Relaxed structures: Fm-3m Co2FeSi(110) on Ia-3 Pr2O3(110)

4 cells of Co2FeSi(110) on 1 of Pr2O3(110), with [1-11] along [1-1-1]; the film is strained by +0.4% and +0.4% in the plane and −0.4% along its normal. The learned potential PET-MAD placed the film on the substrate, for up to three pairs of terminations. DFT then relaxed up to 6 Å on each side of the interface, with the rest of the substrate held and the rest of the film rigid, and the same atoms of each slab alone.

The slab of Ia-3 Pr2O3(110) alone (60 O and 40 Pr atoms), relaxed in r2SCAN+rVV10:
100
Lattice="9.7133 0 0 -3.2378 9.1578 0 0 0 32" pbc="T T F"
Pr 1.831 5.555 6.836
O 5.508 0.887 6.913
O 5.801 8.458 6.936
O 4.161 5.484 7.011
Pr 4.645 3.156 7.071
O -0.451 5.91 7.132
Pr -1.797 7.779 7.061
O 2.131 3.393 7.237
Pr 7.79 1.261 7.255
O 6.869 3.48 7.343
O -0.818 9.1 8.608
Pr 4.704 6.978 8.664
O 2.193 6.778 8.755
O -0.578 2.375 8.904
Pr -1.568 4.563 8.899
O 7.086 6.776 8.986
Pr 1.596 9.155 8.966
O 7.221 0.102 9.24
Pr 1.749 2.193 9.22
O 4.24 2.357 9.215
O 7.031 3.436 10.833
O 4.31 5.918 10.825
Pr -1.449 7.882 10.796
O -0.545 5.603 10.936
Pr 8.248 1.405 10.993
Pr 1.805 5.985 11.006
O 2.204 3.648 11.085
O 0.865 8.288 11.143
O 0.868 0.888 11.153
Pr 4.689 3.571 11.214
O 4.124 9.149 12.697
Pr 7.9 4.716 12.774
O -2.462 7.107 12.795
O 4.013 1.982 12.914
Pr 1.619 2.289 13.012
Pr 4.857 6.868 13.012
O -0.775 2.597 13.11
O 2.462 6.63 13.229
Pr 1.813 9.021 13.25
O 5.59 4.588 13.328
Pr 8.288 1.008 14.757
O 2.352 3.703 14.829
O -0.886 5.446 14.845
O 1.046 0.933 14.927
Pr 4.663 3.16 14.995
Pr -1.813 7.739 14.995
O 5.43 7.848 15.145
O 0.531 8.165 15.062
O 5.945 1.162 15.161
Pr 1.425 5.861 15.232
Pr 1.425 2.427 16.74
O 5.7 4.51 16.662
O 8.667 2.242 16.76
O 2.707 7.003 16.88
Pr 4.857 0 16.978
Pr -1.619 4.579 16.978
O 3.769 2.155 17.076
Pr 5.051 6.731 17.215
O -2.192 6.916 17.195
O 0.775 4.648 17.293
Pr 5.051 3.297 18.723
O 1.046 1.309 18.811
O 0.531 7.996 18.795
O 5.945 0.993 18.893
Pr 8.288 1.419 18.96
Pr 1.813 5.998 18.96
O 5.43 8.225 19.028
O 7.361 3.712 19.11
O 4.124 5.455 19.126
Pr -1.813 8.15 19.198
O 0.869 4.568 20.62
Pr 4.655 0.146 20.712
O 4.017 2.533 20.729
Pr 1.618 2.271 20.936
O 7.25 6.559 20.87
Pr 4.858 6.883 20.934
O 2.46 7.19 21.029
O 8.935 2.042 21.18
Pr -1.413 4.431 21.154
O -0.901 9.15 21.261
Pr 1.841 5.62 22.697
O 5.618 0.902 22.782
O 4.267 5.527 22.817
O 5.556 8.278 22.813
Pr 4.689 3.196 22.946
Pr -1.844 7.734 23.022
O 2.226 3.253 23.066
O 7.062 3.608 23.066
O -0.54 5.72 23.117
Pr 7.986 1.314 23.332
O 2.454 0.084 24.452
O 2.182 6.921 24.566
Pr 4.616 7.085 24.617
Pr 4.923 0.051 24.794
O -0.365 2.601 24.797
Pr -1.579 4.622 24.765
O 6.839 6.485 24.904
Pr 1.932 2.149 25.008
O 7.197 0.058 25.146
O 4.248 2.379 25.082

The strained slab of Fm-3m Co2FeSi(110) alone (48 Co, 24 Fe and 24 Si atoms), relaxed in r2SCAN+rVV10:
96
Lattice="9.7133 0 0 -3.2378 9.1578 0 0 0 23.04" pbc="T T F"
Fe 3.972 2.168 6.571
Si 8.829 2.168 6.559
Fe 0.734 4.458 6.571
Si 5.591 4.457 6.559
Si 2.353 6.747 6.559
Fe 7.21 6.747 6.571
Si -0.885 9.036 6.559
Fe 3.972 9.037 6.571
Co 1.521 2.136 6.669
Co 6.423 2.2 6.669
Co 7.997 4.426 6.669
Co 3.185 4.489 6.669
Co 4.759 6.715 6.669
Co -0.053 6.778 6.669
Co 1.521 9.005 6.669
Co 6.423 9.068 6.669
Si 5.591 1.023 8.524
Si 2.353 3.313 8.524
Si -0.885 5.602 8.524
Si 5.591 7.892 8.524
Fe 0.734 1.024 8.573
Co 3.163 1.025 8.582
Co 8.018 1.022 8.582
Co -0.074 3.314 8.582
Co 4.78 3.312 8.582
Fe 7.21 3.313 8.573
Co 1.543 5.601 8.582
Fe 3.972 5.602 8.573
Co 6.401 5.604 8.582
Co -1.695 7.891 8.582
Fe 0.734 7.892 8.573
Co 3.163 7.893 8.582
Co 1.551 2.178 10.546
Fe 3.972 2.168 10.527
Co 6.393 2.158 10.546
Si 8.829 2.168 10.533
Co 3.155 4.447 10.546
Fe 0.735 4.457 10.527
Si 5.591 4.457 10.533
Co 8.027 4.468 10.546
Co -0.082 6.736 10.546
Si 2.353 6.747 10.533
Fe 7.21 6.747 10.527
Co 4.789 6.757 10.546
Si -0.885 9.036 10.533
Co 1.551 9.047 10.546
Fe 3.972 9.036 10.527
Co 6.393 9.026 10.546
Fe 0.734 1.024 12.504
Co 3.163 1.024 12.504
Si 5.591 1.024 12.504
Co 8.019 1.024 12.504
Co -0.075 3.313 12.504
Si 2.353 3.313 12.504
Co 4.782 3.313 12.504
Fe 7.21 3.313 12.504
Si -0.885 5.602 12.504
Co 1.544 5.602 12.504
Fe 3.972 5.602 12.504
Co 6.4 5.602 12.504
Co -1.694 7.892 12.504
Fe 0.734 7.892 12.504
Co 3.163 7.892 12.504
Si 5.591 7.892 12.504
Co 1.544 2.168 14.471
Fe 3.972 2.168 14.471
Co 6.4 2.168 14.471
Si 8.829 2.168 14.471
Fe 0.734 4.458 14.471
Co 3.163 4.458 14.471
Si 5.591 4.458 14.471
Co 8.019 4.458 14.471
Co -0.075 6.747 14.471
Si 2.353 6.747 14.471
Co 4.781 6.747 14.471
Fe 7.21 6.747 14.471
Si -0.885 9.037 14.471
Co 1.544 9.037 14.471
Fe 3.972 9.037 14.471
Co 6.4 9.037 14.471
Fe 0.734 1.024 16.438
Co 3.163 1.024 16.438
Si 5.591 1.024 16.438
Co 8.019 1.024 16.438
Co -0.075 3.313 16.438
Si 2.353 3.313 16.438
Co 4.782 3.313 16.438
Fe 7.21 3.313 16.438
Si -0.885 5.602 16.438
Co 1.544 5.602 16.438
Fe 3.972 5.602 16.438
Co 6.4 5.602 16.438
Co -1.694 7.892 16.438
Fe 0.734 7.892 16.438
Co 3.163 7.892 16.438
Si 5.591 7.892 16.438

The slab of Ia-3 Pr2O3(110) alone (60 O and 40 Pr atoms), relaxed in r2SCAN+rVV10:
100
Lattice="9.7133 0 0 -3.2378 9.1578 0 0 0 32" pbc="T T F"
O 0.867 4.52 6.833
Pr 4.693 0.283 6.877
O 4.085 2.521 6.894
O 7.062 6.357 7.023
Pr 1.647 2.365 7.111
Pr 4.906 6.928 7.094
O 2.628 7.421 7.095
Pr -1.375 4.418 7.278
O 2.555 0.045 7.438
O -0.674 2.063 7.358
Pr 1.79 5.714 8.626
O 4.281 5.608 8.826
O 5.583 8.238 8.808
O 5.569 0.909 8.889
Pr -1.758 7.761 8.93
Pr 4.701 3.24 9.023
O 7.061 3.578 9.125
O -0.553 5.709 9.113
Pr 7.961 1.298 9.245
O 2.217 3.319 9.151
O -0.776 9.086 10.727
O 2.2 6.82 10.789
Pr 4.681 6.99 10.816
Pr 4.858 0.016 11.04
O -0.521 2.432 10.96
Pr -1.594 4.591 11.028
O 7.032 6.737 11.079
Pr 1.812 2.179 11.244
O 4.275 2.362 11.242
O 7.283 0.047 11.328
Pr -1.425 7.876 12.805
O 7.006 3.417 12.877
O 4.284 5.888 12.893
Pr 8.288 1.419 13.042
O -0.531 5.571 12.975
Pr 1.813 5.998 13.042
O 2.192 3.646 13.11
O 0.886 0.876 13.208
O 0.886 8.291 13.192
Pr 4.663 3.571 13.28
O 4.124 9.149 14.71
Pr 7.9 4.716 14.787
O -2.462 7.107 14.807
O 4.013 1.982 14.927
Pr 1.619 2.289 15.025
Pr 4.857 6.868 15.025
O -0.775 2.597 15.123
O 2.462 6.63 15.242
O 5.59 4.588 15.34
Pr 1.813 9.021 15.263
Pr 8.288 1.008 16.77
O 2.352 3.703 16.842
O 1.046 0.933 16.94
O -0.886 5.446 16.858
Pr 4.663 3.16 17.008
Pr -1.813 7.739 17.008
O 0.531 8.165 17.075
O 5.945 1.162 17.173
Pr 1.425 5.861 17.245
O 5.43 7.848 17.157
O 5.7 4.51 18.675
O 8.667 2.242 18.773
Pr 1.425 2.427 18.753
O 2.707 7.003 18.892
Pr 4.857 0 18.99
Pr -1.619 4.579 18.99
O 3.769 2.155 19.088
Pr 5.051 6.731 19.228
O -2.192 6.916 19.208
O 0.775 4.648 19.306
Pr 5.065 3.318 20.741
O 1.049 1.289 20.822
O 0.517 7.979 20.792
O 5.956 0.986 20.901
Pr 8.285 1.428 20.968
Pr 1.831 5.984 20.967
O 5.435 8.236 21.028
O 4.134 5.468 21.136
O 7.382 3.75 21.159
Pr -1.836 8.145 21.179
Pr 4.679 0.091 22.702
O 4 2.488 22.703
O 0.933 4.526 22.682
O 7.246 6.603 22.922
Pr 1.609 2.253 22.998
O 2.43 7.142 23.041
Pr 4.805 6.909 23.064
O 8.902 2.03 23.201
Pr -1.447 4.456 23.319
O -0.876 9.131 23.314
O 4.216 5.322 24.591
Pr 1.825 5.441 24.627
O 5.689 0.849 24.681
Pr 4.625 3.113 24.827
Pr -1.813 7.725 24.794
O 5.686 8.392 24.772
O 6.986 3.457 24.935
O -0.431 5.943 24.998
Pr 7.811 1.282 25.055
O 2.238 3.17 25.055
